Relaxed structures from a DFT study of the reaction SiCl2* → SiCl* + Cl* on Co/Si-terminated CoSi(100) precovered with 10.2 O per nm²

They can include metastable forms and reference structures, such as a clean host or a free molecule. Learned potentials proposed many of the starting structures, and made any amorphous part.

A slab (Co48O12Si48, net moment 4 μB), relaxed in rev-vdW-DF2 with the first 48 atoms held:
108
Lattice="12.4992 0 0 -3.1248 9.3744 0 0 0 25" pbc="T T F"
Co 0 2.219 6
Co 6.25 2.219 6
Co 3.125 5.344 6
Co 9.374 5.344 6
Co 0 8.469 6
Co 6.25 8.469 6
Si 0.983 0 6.055
Si 7.232 0 6.055
Si 4.107 3.125 6.055
Si 10.357 3.125 6.055
Si 0.983 6.25 6.055
Si 7.232 6.25 6.055
Si 4.687 0.58 6.874
Si 10.937 0.58 6.874
Co 2.468 1.562 6.929
Co 8.718 1.562 6.929
Si 1.562 3.704 6.874
Si 7.812 3.704 6.874
Co -0.657 4.687 6.929
Co 5.593 4.687 6.929
Si -1.562 6.829 6.874
Si 4.687 6.829 6.874
Co 2.468 7.812 6.929
Co 8.718 7.812 6.929
Co 4.687 2.468 8.21
Co 10.937 2.468 8.21
Co 1.562 5.593 8.21
Co 7.812 5.593 8.21
Co -1.562 8.718 8.21
Co 4.687 8.718 8.21
Si 0.58 1.562 8.264
Si 6.829 1.562 8.264
Si 3.704 4.687 8.264
Si 9.954 4.687 8.264
Si 0.58 7.812 8.264
Si 6.829 7.812 8.264
Co 5.344 0 9.139
Co 11.594 0 9.139
Si 3.125 0.983 9.084
Si 9.374 0.983 9.084
Co 2.219 3.125 9.139
Co 8.469 3.125 9.139
Si 0 4.107 9.084
Si 6.25 4.107 9.084
Co -0.906 6.25 9.139
Co 5.344 6.25 9.139
Si 3.125 7.232 9.084
Si 9.374 7.232 9.084
Co 6.208 8.439 10.301
Co 0.022 2.243 10.431
Co 6.262 2.258 10.408
Co 3.147 5.399 10.441
Co 9.328 5.354 10.382
Co 0.027 8.501 10.425
Si 4.107 3.143 10.528
Si 10.355 3.171 10.488
Si 0.974 6.272 10.517
Si -2.161 9.352 10.49
Si 4.102 9.365 10.534
Si 7.186 6.232 10.609
Co 8.748 1.527 11.229
Si 10.839 0.518 11.281
Si 4.694 0.61 11.323
Co 2.47 1.564 11.311
Si 7.904 3.637 11.343
Si 1.595 3.714 11.291
Co -0.616 4.671 11.309
Si -1.699 6.822 11.343
Si 4.749 6.879 11.266
Co 2.489 7.843 11.405
Co 8.64 7.794 11.418
Co 5.617 4.599 11.473
Co 10.982 2.488 12.514
Co 6.644 0.637 12.616
Co 4.645 2.445 12.645
Co 1.488 5.509 12.619
Co -1.484 8.799 12.602
Co 7.776 5.407 12.737
Co 5.931 8.701 12.693
Si 0.639 1.557 12.758
Co 9.955 4.733 12.762
Si 3.714 5.003 12.821
Si 0.741 7.784 12.91
Co -0.888 6.308 13.307
Co 5.418 6.374 13.32
Si 3.818 7.911 13.332
Co 11.427 0.302 13.415
Co 2.539 3.248 13.382
Si 8.914 1.385 13.472
Si 6.438 3.372 13.614
Si -0.162 4.106 13.774
Si 7.461 7.48 13.944
O 7.456 2.003 14.027
O 0.835 2.71 14.09
O 10.316 1.792 14.241
O 3.574 1.898 14.205
Si 2.946 0.364 14.267
O 1.135 8.715 14.28
Si -2.139 8.217 14.658
O 8.697 8.336 14.854
Si 10.223 5.116 14.992
Si 7.499 5.171 15.012
O 6.345 4.005 15.175
O -0.917 4.216 15.302
O -1.76 6.705 15.274
O 6.828 6.656 15.334
O -1.233 9.342 15.512
O 8.868 4.862 15.903
